Relaxed structures from a DFT study of these cases:
- MoCl5 adsorbed on a full inhibitor layer of 1,2,4-triazole (bound by triazole + OH* → C2H2N3* + H2O; 3.4 per nm²) on amorphous SiO2 with 4.1 OH per nm²
- the reaction [C2H2N3]* + MoCl5 → Cl* + [C2H2N3]MoCl4 at a full inhibitor layer of 1,2,4-triazole (bound by triazole + OH* → C2H2N3* + H2O; 3.4 per nm²) on amorphous SiO2 with 4.1 OH per nm²
- the reaction O-H* + MoCl5 → O-MoCl4* + HCl at a full inhibitor layer of 1,2,4-triazole (bound by triazole + OH* → C2H2N3* + H2O; 3.4 per nm²) on amorphous SiO2 with 4.1 OH per nm²
- MoCl5 adsorbed on a full inhibitor layer of 1,2,4-triazole (bound by triazole + OH* → C2H2N3* + H2O; 3.4 per nm²), less one molecule per cell, on amorphous SiO2 with 4.1 OH per nm²
- the reaction [C2H2N3]* + MoCl5 → Cl* + [C2H2N3]MoCl4 at a full inhibitor layer of 1,2,4-triazole (bound by triazole + OH* → C2H2N3* + H2O; 3.4 per nm²), less one molecule per cell, on amorphous SiO2 with 4.1 OH per nm²
- the reaction O-H* + MoCl5 → O-MoCl4* + HCl at a full inhibitor layer of 1,2,4-triazole (bound by triazole + OH* → C2H2N3* + H2O; 3.4 per nm²), less one molecule per cell, on amorphous SiO2 with 4.1 OH per nm²

They can include metastable forms and reference structures, such as a clean host or a free molecule. Learned potentials proposed many of the starting structures, and made any amorphous part.

A slab (C10Cl5H17MoN15O55Si29, net moment 1 μB), relaxed in r2SCAN+rVV10 with the first 34 atoms held:
132
Lattice="12.0481 0 0 -0.1842 12.0409 0 0 0 30" pbc="T T F"
H 6.495 8.504 6
H 1.397 2.37 6.221
H 5.891 4.253 6.189
H 11.44 11.547 6.235
O 0.269 11.591 6.618
O 0.771 2.226 6.933
O 8.161 3.645 7.092
H 10.633 4.226 7.212
Si 6.606 3.958 7.436
Si 6.571 8.685 7.449
Si 0.771 0.764 7.654
O 7.192 10.182 7.744
H 2.94 4.14 7.884
Si 9.444 3.98 8.027
O 5.941 2.668 8.148
O 7.549 7.546 8.092
O 5.076 8.57 8.086
O 2.237 0.405 8.21
O 6.488 5.182 8.481
O 9.145 0.083 8.704
O 11.695 0.874 8.784
O 9.067 5.368 8.81
O 3.884 10.753 8.875
O 9.703 2.679 8.951
Si 7.654 6.183 8.968
Si 7.948 10.878 9.001
Si 3.326 0.06 9.346
Si 10.2 1.178 9.301
Si 4.285 9.267 9.312
O 8.806 9.659 9.647
O 2.968 8.441 9.835
O 6.863 11.426 10.101
O 5.329 9.28 10.562
O 2.308 11.819 10.685
Si 3.006 4.304 9.334
O 3.016 5.898 9.476
O 4.473 1.161 9.661
Si 5.355 2.518 9.657
O 4.372 3.743 9.986
O 1.795 3.624 10.169
O 7.311 6.454 10.517
Si 2.86 7.03 10.586
O 6.54 2.641 10.765
O 10.335 1.088 10.904
Si 9.227 9.472 11.199
O 1.417 6.819 11.299
O 10.721 9.992 11.424
O 11.718 3.287 11.548
O 4.139 7.043 11.595
Si 1.285 3.334 11.683
O 9.031 7.964 11.728
Si 7.123 11.475 11.718
O 9.042 3.159 11.771
Si 10.458 2.355 11.919
Si 7.701 7.063 11.948
Si 4.991 8.399 11.929
Si 7.587 2.463 11.982
Si 2.008 0.302 12.134
O 7.897 0.879 12.073
O 8.212 10.361 12.08
O 1.948 1.938 12.216
O 0.332 11.807 12.349
O 6.439 7.941 12.512
O 1.656 4.602 12.665
Si 1.154 6.155 12.756
Si 11.416 10.596 12.756
O 5.951 11.221 12.82
O 4.034 9.259 12.904
O 8.089 5.909 12.994
O 2.793 11.644 13.229
O 11.667 6.205 13.323
O 0.208 9.338 13.318
O 10.787 1.79 13.392
O 7.033 2.871 13.453
O 10.26 11.227 13.722
O 1.903 7.197 13.772
Si 3.372 10.31 13.955
H 7.55 8.724 14.331
Si 10.222 0.652 14.383
Si 1.123 8.524 14.373
Si 8.591 5.545 14.475
Si 5.91 11.417 14.452
O 9.146 4.047 14.563
O 6.154 0.92 14.847
O 8.743 1.151 14.755
Si 7.37 1.994 14.793
O 2.257 9.551 14.849
N 5.912 5.661 14.915
Si 11.323 6.541 14.897
H 10.053 3.886 14.953
O 9.727 6.557 15.044
O 4.533 10.781 14.964
C 7.796 9.378 15.151
N 7.223 10.6 15.284
O 0.04 7.872 15.413
N 11.723 3.947 15.462
N 7.158 5.874 15.468
H 0.801 2.185 15.707
H 4.018 6.027 15.746
N -0.007 5.236 15.829
C 5.09 6.06 15.85
N 0.07 11.872 15.833
N 11.119 0.54 15.868
C 0.721 3.249 15.862
N 8.643 9.137 16.125
N 7.218 2.815 16.325
C 1.215 5.203 16.423
N 7.719 11.176 16.435
N 1.692 3.979 16.461
H 5.097 2.862 16.676
C 7.008 6.391 16.699
H 1.693 6.094 16.813
C 8.558 10.267 16.879
N 5.719 6.522 16.97
C 10.891 0.929 17.147
C 6.093 3.027 17.063
N 8.306 3.099 17.118
C 0.456 11.895 17.094
H 7.821 6.68 17.345
H 10.022 1.511 17.419
H 1.367 11.41 17.415
Cl 2.932 8.105 17.561
H 9.128 10.419 17.784
N 11.854 0.515 17.941
Cl 5.839 9.208 18.226
N 6.392 3.446 18.269
C 7.751 3.467 18.254
Cl 3.8 5.251 18.825
Mo 4.753 7.299 18.869
H 8.345 3.759 19.107
Cl 6.637 6.569 19.988
Cl 3.804 8.056 20.772

A slab (C10Cl5H17MoN15O55Si29, net moment 1 μB), relaxed in r2SCAN+rVV10 with the first 34 atoms held:
132
Lattice="12.0481 0 0 -0.1842 12.0409 0 0 0 30" pbc="T T F"
H 6.495 8.504 6
H 1.397 2.37 6.221
H 5.891 4.253 6.189
H 11.44 11.547 6.236
O 0.269 11.591 6.618
O 0.771 2.226 6.933
O 8.161 3.645 7.092
H 10.633 4.226 7.212
Si 6.606 3.958 7.436
Si 6.571 8.685 7.449
Si 0.771 0.764 7.654
O 7.192 10.182 7.744
H 2.94 4.14 7.884
Si 9.444 3.98 8.027
O 5.941 2.668 8.148
O 7.549 7.546 8.092
O 5.076 8.57 8.086
O 2.237 0.405 8.21
O 6.488 5.182 8.481
O 9.145 0.083 8.704
O 11.695 0.874 8.784
O 9.067 5.368 8.81
O 3.884 10.753 8.875
O 9.703 2.679 8.951
Si 7.654 6.183 8.968
Si 7.948 10.878 9.001
Si 3.326 0.06 9.346
Si 10.2 1.178 9.301
Si 4.285 9.267 9.312
O 8.806 9.659 9.647
O 2.968 8.441 9.835
O 6.863 11.426 10.101
O 5.329 9.28 10.562
O 2.308 11.819 10.685
Si 3.002 4.303 9.333
O 3.014 5.898 9.473
O 4.471 1.162 9.661
Si 5.352 2.519 9.656
O 4.368 3.742 9.985
O 1.79 3.62 10.169
O 7.318 6.464 10.515
Si 2.865 7.029 10.585
O 6.535 2.64 10.763
O 10.328 1.086 10.904
Si 9.23 9.477 11.198
O 1.419 6.819 11.293
O 10.725 9.999 11.431
O 11.721 3.27 11.56
O 4.147 7.04 11.589
O 9.034 3.165 11.75
Si 1.289 3.331 11.685
O 9.033 7.976 11.736
Si 7.122 11.478 11.716
Si 10.443 2.359 11.913
Si 5 8.394 11.932
Si 7.581 2.47 11.98
Si 7.707 7.06 11.955
Si 2.006 0.302 12.133
O 7.886 0.884 12.083
O 8.232 10.385 12.078
O 1.963 1.939 12.222
O 0.314 11.842 12.343
O 6.45 7.947 12.515
O 1.652 4.603 12.661
Si 1.149 6.156 12.748
Si 11.422 10.614 12.753
O 5.947 11.193 12.803
O 4.024 9.247 12.901
O 8.128 5.898 12.974
O 2.753 11.611 13.238
O 11.663 6.218 13.313
O 0.244 9.379 13.317
O 10.725 1.798 13.399
O 7.041 2.882 13.45
O 1.901 7.198 13.761
O 10.283 11.233 13.753
Si 3.364 10.286 13.961
H 8.082 9.001 14.2
Si 10.171 0.656 14.381
Si 1.125 8.522 14.365
Si 5.893 11.403 14.432
Si 8.573 5.558 14.488
O 9.147 4.06 14.585
O 6.107 0.918 14.785
O 8.693 1.116 14.802
Si 7.322 1.99 14.792
H 10.059 3.909 14.946
N 5.914 5.716 14.871
Si 11.316 6.547 14.89
O 2.277 9.511 14.888
O 9.726 6.574 15.044
O 4.518 10.778 14.96
C 8.038 9.559 15.12
N 7.195 10.607 15.29
N 11.784 3.967 15.414
N 7.154 5.931 15.436
O 0.036 7.883 15.4
H 0.929 2.24 15.558
H 4.04 6.329 15.553
C 5.107 6.324 15.715
C 0.82 3.295 15.753
N 0.022 5.253 15.811
N 11.069 0.615 15.885
N 0.011 11.935 15.969
N 8.768 9.357 16.193
N 7.134 2.833 16.297
N 1.79 4.038 16.337
C 1.267 5.241 16.359
H 5.016 3.154 16.478
C 6.98 6.66 16.573
N 7.38 11.1 16.566
H 1.727 6.129 16.764
N 5.711 6.927 16.774
C 5.995 3.231 16.929
C 8.322 10.32 17.047
C 10.831 1.224 17.054
N 8.193 3.057 17.147
C 0.594 0.112 17.198
H 9.973 1.863 17.24
H 7.808 6.98 17.186
H 1.308 11.731 17.617
N 11.804 0.928 17.9
N 6.259 3.706 18.121
H 8.702 10.448 18.05
C 7.61 3.574 18.209
Cl 11.298 3.777 19.046
H 8.185 3.854 19.079
Cl 2.107 2.147 19.226
Mo -0.011 1.756 19.994
Cl 9.812 1.147 20.108
Cl 0.338 11.622 20.577
Cl 0.304 2.618 22.037

A slab (C10Cl5H17MoN15O55Si29, net moment 1 μB), relaxed in r2SCAN+rVV10 with the first 34 atoms held:
132
Lattice="12.0481 0 0 -0.1842 12.0409 0 0 0 30" pbc="T T F"
H 6.495 8.504 6
H 1.397 2.37 6.221
H 5.891 4.253 6.189
H 11.44 11.547 6.235
O 0.269 11.591 6.618
O 0.771 2.226 6.933
O 8.161 3.645 7.092
H 10.633 4.226 7.212
Si 6.606 3.958 7.436
Si 6.571 8.685 7.449
Si 0.771 0.764 7.654
O 7.192 10.182 7.744
H 2.94 4.14 7.884
Si 9.444 3.98 8.027
O 5.941 2.668 8.148
O 7.549 7.546 8.092
O 5.076 8.57 8.086
O 2.237 0.405 8.21
O 6.488 5.182 8.481
O 9.145 0.083 8.704
O 11.695 0.874 8.784
O 9.067 5.368 8.81
O 3.884 10.753 8.875
O 9.703 2.679 8.951
Si 7.654 6.183 8.968
Si 7.948 10.878 9.001
Si 3.326 0.06 9.346
Si 10.2 1.178 9.301
Si 4.285 9.267 9.312
O 8.806 9.659 9.647
O 2.968 8.441 9.835
O 6.863 11.426 10.101
O 5.329 9.28 10.562
O 2.308 11.819 10.685
Si 3.023 4.312 9.331
O 3.029 5.905 9.482
O 4.471 1.164 9.662
Si 5.362 2.516 9.663
O 4.388 3.75 9.986
O 1.813 3.629 10.161
O 7.337 6.43 10.532
Si 2.844 7.034 10.592
O 6.533 2.624 10.788
O 10.325 1.104 10.905
Si 9.212 9.458 11.2
O 1.381 6.822 11.27
O 10.689 10.024 11.42
O 11.735 3.288 11.494
O 4.116 7.053 11.613
O 9.043 3.201 11.721
Si 1.296 3.35 11.672
Si 7.131 11.484 11.71
O 9.027 7.952 11.757
Si 10.456 2.398 11.885
Si 4.983 8.406 11.931
Si 7.616 2.464 11.985
Si 7.687 7.046 11.974
Si 1.989 0.332 12.118
O 7.922 0.878 12.065
O 8.193 10.346 12.08
O 1.995 1.972 12.215
O 0.273 11.932 12.247
O 6.447 7.982 12.487
O 1.627 4.631 12.647
Si 1.068 6.164 12.726
Si 11.382 10.724 12.707
O 5.944 11.225 12.794
O 4.012 9.274 12.894
O 8.002 5.901 13.084
O 2.711 11.623 13.235
O 11.57 6.196 13.275
O 0.237 9.512 13.273
O 10.72 1.921 13.396
O 7.138 2.892 13.465
O 1.782 7.24 13.73
O 10.22 11.365 13.66
Si 3.328 10.298 13.954
H 8.56 9.444 14.183
Si 1.043 8.59 14.32
Si 10.159 0.777 14.371
Si 5.873 11.406 14.415
H 4.271 2.772 14.465
N 5.625 6.245 14.594
Si 8.2 6.001 14.694
O 6.113 0.904 14.811
O 8.661 1.214 14.763
Si 11.155 6.635 14.802
Si 7.224 2.083 14.908
H 3.596 6.652 14.866
O 9.563 6.858 14.901
O 2.238 9.517 14.871
O 4.491 10.806 14.942
C 4.612 6.875 15.144
C 8.277 9.853 15.135
N 6.721 6.808 15.221
C 4.666 3.317 15.308
O 11.922 7.989 15.279
N 7.164 10.594 15.313
N 0.378 0.114 15.546
N 11.952 4.118 15.495
N 5.961 3.306 15.622
O 8.329 4.64 15.59
N 11.167 0.62 15.795
N 11.778 5.425 15.894
C 6.258 7.727 16.108
N 4.947 7.802 16.08
N 3.943 4.045 16.158
N 8.93 9.721 16.275
H 0.973 2.593 16.454
C 0.633 3.617 16.471
N 7.085 10.948 16.642
N 6.084 4.073 16.736
H 6.9 8.297 16.755
C 0.7 12.021 16.758
H 1.696 11.633 16.914
C 4.84 4.485 17.034
C 11.023 0.731 17.137
C 0.372 5.598 17.084
Cl 7.754 1.954 17.195
H 10.317 9.16 17.195
C 8.161 10.409 17.163
Mo 8.045 4.419 17.54
N 0.941 4.483 17.475
H 10.112 1.084 17.59
H 0.377 6.547 17.601
N 0.061 0.352 17.771
H 4.63 5.124 17.876
Cl 8.572 6.599 17.888
Cl 11.112 8.947 18.244
H 8.412 10.5 18.209
Cl 9.997 3.713 18.347
Cl 6.832 4.449 19.472

A slab (C10Cl4H16MoN15O55Si29, net moment 1 μB), relaxed in r2SCAN+rVV10 with the first 34 atoms held:
130
Lattice="12.0481 0 0 -0.1842 12.0409 0 0 0 30" pbc="T T F"
H 6.495 8.504 6
H 1.397 2.37 6.221
H 5.891 4.253 6.189
H 11.44 11.547 6.235
O 0.269 11.591 6.618
O 0.771 2.226 6.933
O 8.161 3.645 7.092
H 10.633 4.226 7.212
Si 6.606 3.958 7.436
Si 6.571 8.685 7.449
Si 0.771 0.764 7.654
O 7.192 10.182 7.744
H 2.94 4.14 7.884
Si 9.444 3.98 8.027
O 5.941 2.668 8.148
O 7.549 7.546 8.092
O 5.076 8.57 8.086
O 2.237 0.405 8.21
O 6.488 5.182 8.481
O 9.145 0.083 8.704
O 11.695 0.874 8.784
O 9.067 5.368 8.81
O 3.884 10.753 8.875
O 9.703 2.679 8.951
Si 7.654 6.183 8.968
Si 7.948 10.878 9.001
Si 3.326 0.06 9.346
Si 10.2 1.178 9.301
Si 4.285 9.267 9.312
O 8.806 9.659 9.647
O 2.968 8.441 9.835
O 6.863 11.426 10.101
O 5.329 9.28 10.562
O 2.308 11.819 10.685
Si 3.025 4.311 9.331
O 3.031 5.905 9.48
O 4.47 1.164 9.661
Si 5.363 2.515 9.662
O 4.39 3.75 9.987
O 1.816 3.628 10.164
O 7.336 6.426 10.533
Si 2.848 7.033 10.591
O 6.537 2.621 10.781
O 10.332 1.109 10.905
Si 9.213 9.455 11.199
O 1.388 6.816 11.274
O 10.691 10.014 11.431
O 11.737 3.298 11.498
O 4.12 7.052 11.612
O 9.043 3.202 11.726
Si 1.298 3.35 11.675
Si 7.129 11.484 11.711
O 9.026 7.948 11.754
Si 10.459 2.404 11.886
Si 4.985 8.406 11.931
Si 7.615 2.462 11.981
Si 7.685 7.044 11.974
Si 1.988 0.325 12.121
O 7.927 0.878 12.064
O 8.192 10.346 12.071
O 1.985 1.964 12.216
O 0.28 11.906 12.262
O 6.448 7.982 12.487
O 1.643 4.626 12.653
Si 1.09 6.163 12.735
Si 11.37 10.714 12.725
O 5.944 11.231 12.797
O 4.015 9.271 12.896
O 7.996 5.901 13.089
O 2.72 11.622 13.236
O 11.601 6.187 13.301
O 0.198 9.495 13.324
O 10.728 1.926 13.396
O 7.118 2.89 13.455
O 1.804 7.249 13.728
O 10.203 11.378 13.655
Si 3.337 10.299 13.956
H 8.447 9.354 14.079
Si 1.049 8.581 14.34
Si 10.15 0.788 14.368
Si 5.887 11.401 14.423
H 4.269 2.786 14.466
N 5.638 6.283 14.626
Si 8.217 5.995 14.695
O 6.112 0.901 14.822
O 8.662 1.247 14.767
Si 11.181 6.617 14.829
Si 7.214 2.089 14.901
H 3.619 6.717 14.933
O 9.591 6.827 14.894
O 2.243 9.522 14.874
O 4.501 10.8 14.947
C 8.253 9.78 15.046
C 4.642 6.913 15.207
C 4.667 3.331 15.308
N 6.751 6.808 15.254
O -0.075 7.949 15.335
N 7.191 10.587 15.28
N 11.924 4.08 15.535
N 0.368 0.131 15.553
N 5.963 3.316 15.618
O 8.336 4.624 15.583
N 11.151 0.62 15.799
N 11.789 5.393 15.92
N 8.974 9.611 16.133
N 3.949 4.061 16.159
C 6.315 7.707 16.177
N 5.005 7.804 16.168
H 0.905 2.532 16.503
C 0.595 3.565 16.512
N 7.219 10.949 16.61
N 6.093 4.083 16.731
H 6.978 8.252 16.825
C 0.645 11.93 16.765
H 1.637 11.535 16.923
C 4.85 4.5 17.032
C 10.953 0.61 17.137
C 0.392 5.557 17.105
C 8.3 10.346 17.058
Cl 7.728 1.955 17.212
N 0.931 4.432 17.508
Mo 8.06 4.41 17.529
H 10.027 0.929 17.583
H 0.439 6.509 17.612
N 12.014 0.169 17.776
H 4.645 5.143 17.872
Cl 8.745 6.563 17.87
H 8.611 10.432 18.088
Cl 9.977 3.638 18.376
Cl 6.833 4.551 19.447

A slab (C10Cl5H17MoN15O55Si29, net moment 1 μB), relaxed in r2SCAN+rVV10 with the first 34 atoms held:
132
Lattice="12.0481 0 0 -0.1842 12.0409 0 0 0 30" pbc="T T F"
H 6.495 8.504 6
H 1.397 2.37 6.221
H 5.891 4.253 6.189
H 11.44 11.547 6.235
O 0.269 11.591 6.618
O 0.771 2.226 6.933
O 8.161 3.645 7.092
H 10.633 4.226 7.212
Si 6.606 3.958 7.436
Si 6.571 8.685 7.449
Si 0.771 0.764 7.654
O 7.192 10.182 7.744
H 2.94 4.14 7.884
Si 9.444 3.98 8.027
O 5.941 2.668 8.148
O 7.549 7.546 8.092
O 5.076 8.57 8.086
O 2.237 0.405 8.21
O 6.488 5.182 8.481
O 9.145 0.083 8.704
O 11.695 0.874 8.784
O 9.067 5.368 8.81
O 3.884 10.753 8.875
O 9.703 2.679 8.951
Si 7.654 6.183 8.968
Si 7.948 10.878 9.001
Si 3.326 0.06 9.346
Si 10.2 1.178 9.301
Si 4.285 9.267 9.312
O 8.806 9.659 9.647
O 2.968 8.441 9.835
O 6.863 11.426 10.101
O 5.329 9.28 10.562
O 2.308 11.819 10.685
Si 2.999 4.305 9.334
O 2.978 5.897 9.499
O 4.47 1.166 9.663
Si 5.353 2.523 9.659
O 4.371 3.753 9.981
O 1.792 3.591 10.151
O 7.304 6.479 10.505
Si 2.853 7.035 10.61
O 6.536 2.647 10.77
O 10.336 1.099 10.908
Si 9.242 9.48 11.193
O 1.43 6.81 11.37
O 10.737 9.997 11.423
O 11.74 3.278 11.578
O 4.153 7.046 11.593
Si 1.312 3.321 11.677
O 9.042 7.976 11.729
Si 7.132 11.479 11.713
O 9.043 3.171 11.766
Si 10.457 2.368 11.925
Si 7.702 7.078 11.937
Si 5.003 8.401 11.934
Si 7.588 2.476 11.985
Si 2.018 0.298 12.136
O 7.886 0.888 12.085
O 8.244 10.389 12.073
O 1.978 1.931 12.218
O 0.328 11.837 12.345
O 6.465 7.981 12.503
O 1.728 4.57 12.653
Si 1.225 6.111 12.832
Si 11.425 10.619 12.751
O 5.96 11.184 12.802
O 8.113 5.889 12.932
O 4.024 9.251 12.904
O 2.784 11.623 13.234
O 0.24 9.374 13.317
O 10.733 1.821 13.419
O 7.056 2.888 13.462
O 11.773 6.058 13.496
O 10.266 11.252 13.716
O 1.944 7.216 13.801
Si 3.376 10.298 13.964
H 8.197 9.044 14.182
Si 10.178 0.667 14.391
Si 1.143 8.538 14.366
Si 5.911 11.384 14.428
Si 8.56 5.669 14.46
O 9.147 4.188 14.665
O 6.124 0.894 14.793
O 8.69 1.121 14.814
Si 7.309 1.991 14.803
N 5.906 6.032 14.754
H 1.637 2.503 14.858
O 9.702 6.733 14.934
O 2.278 9.544 14.892
Si 11.298 6.584 14.972
O 4.542 10.758 14.967
C 8.077 9.549 15.125
N 7.206 10.572 15.292
H 9.862 4.061 15.354
N 7.132 6.113 15.374
O 0.061 7.917 15.415
H 4.026 6.568 15.478
C 2.263 2.842 15.67
C 5.087 6.502 15.667
N 2.732 4.127 15.777
N 11.044 0.547 15.894
N 0.068 12.029 15.852
N 8.738 9.3 16.235
N 11.731 5.48 16.27
N 11.185 4.229 16.418
Cl 7.076 3.007 16.533
N 2.632 2.036 16.644
C 6.945 6.612 16.621
N 7.298 11 16.6
N 5.674 6.869 16.843
C 3.422 4.078 16.891
C 8.22 10.208 17.104
C 0.347 11.847 17.125
C 10.655 0.626 17.188
H 3.957 4.895 17.347
C 0.514 5.691 17.318
H 7.759 6.787 17.306
H 1.068 6.608 17.438
H 1.296 11.443 17.441
H 9.686 1.004 17.479
N 3.386 2.828 17.454
C 11.732 3.788 17.537
H 11.516 2.81 17.938
N 11.596 0.179 17.991
Cl 4.969 0.4 18.116
N 0.537 4.656 18.128
H 8.535 10.289 18.133
Mo 4.004 2.043 19.25
Cl 5.153 3.949 19.558
Cl 1.89 1.92 19.894
Cl 4.783 1.206 21.259

A slab (C8ClH15N12O55Si29), relaxed in r2SCAN+rVV10 with the first 34 atoms held:
120
Lattice="12.0481 0 0 -0.1842 12.0409 0 0 0 30" pbc="T T F"
H 6.495 8.504 6
H 1.397 2.37 6.221
H 5.891 4.253 6.189
H 11.44 11.547 6.235
O 0.269 11.591 6.618
O 0.771 2.226 6.933
O 8.161 3.645 7.092
H 10.633 4.226 7.212
Si 6.606 3.958 7.436
Si 6.571 8.685 7.449
Si 0.771 0.764 7.654
O 7.192 10.182 7.744
H 2.94 4.14 7.884
Si 9.444 3.98 8.027
O 5.941 2.668 8.148
O 7.549 7.546 8.092
O 5.076 8.57 8.086
O 2.237 0.405 8.21
O 6.488 5.182 8.481
O 9.145 0.083 8.704
O 11.695 0.874 8.784
O 9.067 5.368 8.81
O 3.884 10.753 8.875
O 9.703 2.679 8.951
Si 7.654 6.183 8.968
Si 7.948 10.878 9.001
Si 3.326 0.06 9.346
Si 10.2 1.178 9.301
Si 4.285 9.267 9.312
O 8.806 9.659 9.647
O 2.968 8.441 9.835
O 6.863 11.426 10.101
O 5.329 9.28 10.562
O 2.308 11.819 10.685
Si 2.999 4.304 9.333
O 2.995 5.898 9.481
O 4.472 1.164 9.662
Si 5.353 2.522 9.66
O 4.367 3.748 9.983
O 1.787 3.614 10.162
O 7.305 6.478 10.507
Si 2.857 7.031 10.592
O 6.529 2.649 10.778
O 10.329 1.095 10.907
Si 9.233 9.478 11.196
O 1.42 6.814 11.325
O 10.729 9.995 11.423
O 11.73 3.274 11.572
O 4.146 7.039 11.588
Si 1.3 3.324 11.682
O 9.027 7.977 11.741
Si 7.126 11.476 11.714
O 9.035 3.168 11.764
Si 10.448 2.364 11.924
Si 7.691 7.071 11.946
Si 4.993 8.397 11.93
Si 7.582 2.472 11.993
Si 2.012 0.306 12.133
O 7.879 0.885 12.082
O 8.243 10.391 12.078
O 1.98 1.939 12.213
O 0.318 11.851 12.324
O 6.443 7.962 12.517
O 1.689 4.586 12.663
Si 11.431 10.624 12.738
Si 1.18 6.131 12.78
O 5.955 11.172 12.801
O 4.007 9.247 12.892
O 8.084 5.887 12.951
O 2.764 11.617 13.236
O 0.267 9.384 13.284
O 10.727 1.816 13.415
O 11.709 6.13 13.392
O 7.06 2.873 13.476
O 10.301 11.242 13.745
O 1.917 7.193 13.782
Si 3.364 10.292 13.956
H 8.192 9.037 14.169
Si 1.137 8.532 14.344
Si 10.19 0.665 14.396
Si 5.905 11.37 14.429
Si 8.55 5.632 14.469
O 9.165 4.157 14.631
O 6.12 0.88 14.793
O 8.687 1.077 14.801
Si 7.316 1.966 14.813
N 5.895 5.775 14.941
Si 11.284 6.586 14.91
O 2.274 9.524 14.886
O 9.69 6.696 14.961
O 4.528 10.752 14.959
C 8.069 9.534 15.116
H 9.896 4.034 15.304
N 7.191 10.549 15.292
N 7.152 6.033 15.437
O 0.033 7.921 15.375
N 0.314 0.205 15.893
N 11.05 0.609 15.91
H 4.043 6.068 15.861
C 5.117 6.144 15.936
N 11.853 5.42 16.096
N 8.732 9.281 16.223
N 11.278 4.19 16.288
Cl 7.125 2.949 16.561
N 7.28 10.967 16.604
C 7.022 6.53 16.693
C 0.84 5.528 16.968
H 1.45 6.415 17.033
N 5.758 6.62 17.038
C 8.207 10.178 17.099
C 0.573 0.009 17.171
C 10.615 0.601 17.194
C -0.042 3.659 17.254
H 7.871 6.832 17.287
H 9.604 0.868 17.463
H 1.364 11.734 17.508
H 11.8 2.682 17.66
N 0.963 4.446 17.701
N 11.577 0.24 18.014
H 8.522 10.251 18.129

A slab (C8Cl5H16MoN12O56Si29, net moment 1 μB), relaxed in r2SCAN+rVV10 with the first 34 atoms held:
127
Lattice="12.0481 0 0 -0.1842 12.0409 0 0 0 27.5" pbc="T T F"
H 6.495 8.504 6
H 1.397 2.37 6.221
H 5.891 4.253 6.189
H 11.44 11.547 6.235
O 0.269 11.591 6.618
O 0.771 2.226 6.933
O 8.161 3.645 7.092
H 10.633 4.226 7.212
Si 6.606 3.958 7.436
Si 6.571 8.685 7.449
Si 0.771 0.764 7.654
O 7.192 10.182 7.743
H 2.94 4.14 7.884
Si 9.444 3.98 8.027
O 5.941 2.668 8.148
O 7.549 7.546 8.092
O 5.076 8.57 8.086
O 2.237 0.405 8.21
O 6.488 5.182 8.481
O 9.145 0.083 8.704
O 11.695 0.874 8.784
O 9.067 5.368 8.81
O 3.884 10.753 8.875
O 9.703 2.679 8.951
Si 7.654 6.183 8.968
Si 7.948 10.878 9
Si 3.326 0.06 9.347
Si 10.2 1.178 9.301
Si 4.285 9.267 9.312
O 8.806 9.659 9.647
O 2.968 8.441 9.835
O 6.863 11.426 10.101
O 5.329 9.28 10.562
O 2.308 11.819 10.685
Si 3.01 4.301 9.331
O 3.031 5.896 9.477
O 4.475 1.159 9.66
Si 5.361 2.513 9.663
O 4.372 3.736 9.991
O 1.786 3.624 10.152
O 7.301 6.463 10.516
Si 2.86 7.028 10.582
O 6.531 2.625 10.791
O 10.335 1.097 10.902
Si 9.197 9.447 11.205
O 1.417 6.803 11.293
O 10.701 9.951 11.401
O 11.72 3.287 11.563
O 4.124 7.054 11.608
Si 1.288 3.328 11.668
O 9.008 7.943 11.746
Si 7.123 11.475 11.717
O 9.039 3.154 11.789
Si 10.458 2.352 11.935
Si 4.985 8.407 11.931
Si 7.595 2.442 11.999
Si 7.67 7.047 11.972
Si 1.974 0.315 12.109
O 7.935 0.864 12.066
O 8.188 10.343 12.092
O 1.96 1.943 12.201
O 0.283 11.848 12.232
O 6.417 7.948 12.529
O 1.695 4.582 12.651
Si 1.177 6.122 12.745
Si 11.442 10.599 12.676
O 5.924 11.289 12.808
O 4.03 9.28 12.908
O 7.989 5.878 13.015
O 0.341 9.388 13.189
O 2.696 11.623 13.228
O 11.694 6.126 13.317
O 10.793 1.768 13.399
O 7.041 2.792 13.49
O 10.336 11.191 13.706
O 1.906 7.174 13.763
Si 3.322 10.318 13.941
Si 1.136 8.527 14.294
Si 10.271 0.604 14.386
Si 5.878 11.376 14.445
O 9.223 4.129 14.495
Si 8.51 5.582 14.527
O 8.793 1.078 14.79
Si 7.436 1.936 14.827
Si 11.252 6.594 14.815
O 9.674 6.699 14.908
O 2.274 9.499 14.877
O 4.452 10.852 14.948
O 6.264 0.822 14.973
H 9.875 3.932 15.205
N 6.935 10.218 15.248
O -0.024 7.948 15.287
H 5.559 8.587 15.492
O 7.335 5.725 15.605
N 8.236 10.406 15.64
N 0.446 0.061 15.739
C 6.545 8.988 15.662
N 11.201 0.52 15.855
N 11.885 5.446 16.008
N 11.463 4.142 16.118
H 7.344 6.585 16.088
C 8.533 9.282 16.25
N 7.385 2.808 16.328
N 7.519 8.374 16.292
H 5.332 3.328 16.648
H 9.505 9.112 16.686
C 0.812 5.657 16.903
C 6.344 3.325 17.023
H 1.323 6.594 17.046
C 0.606 11.892 16.994
N 8.529 2.97 17.079
C 0.162 3.645 17.073
C 10.862 0.521 17.167
H 1.591 11.541 17.261
H 0.09 2.631 17.431
H 9.892 0.847 17.509
N 1.043 4.549 17.581
Cl 3.869 5.575 17.665
Cl 3.06 2.371 17.819
N 11.87 0.119 17.912
C 8.076 3.569 18.161
N 6.739 3.806 18.179
H 8.736 3.836 18.973
Mo 2.671 4.245 19.157
Cl 1.77 6.187 20.024
Cl 0.975 3.091 20.207
Cl 4.323 3.88 20.579
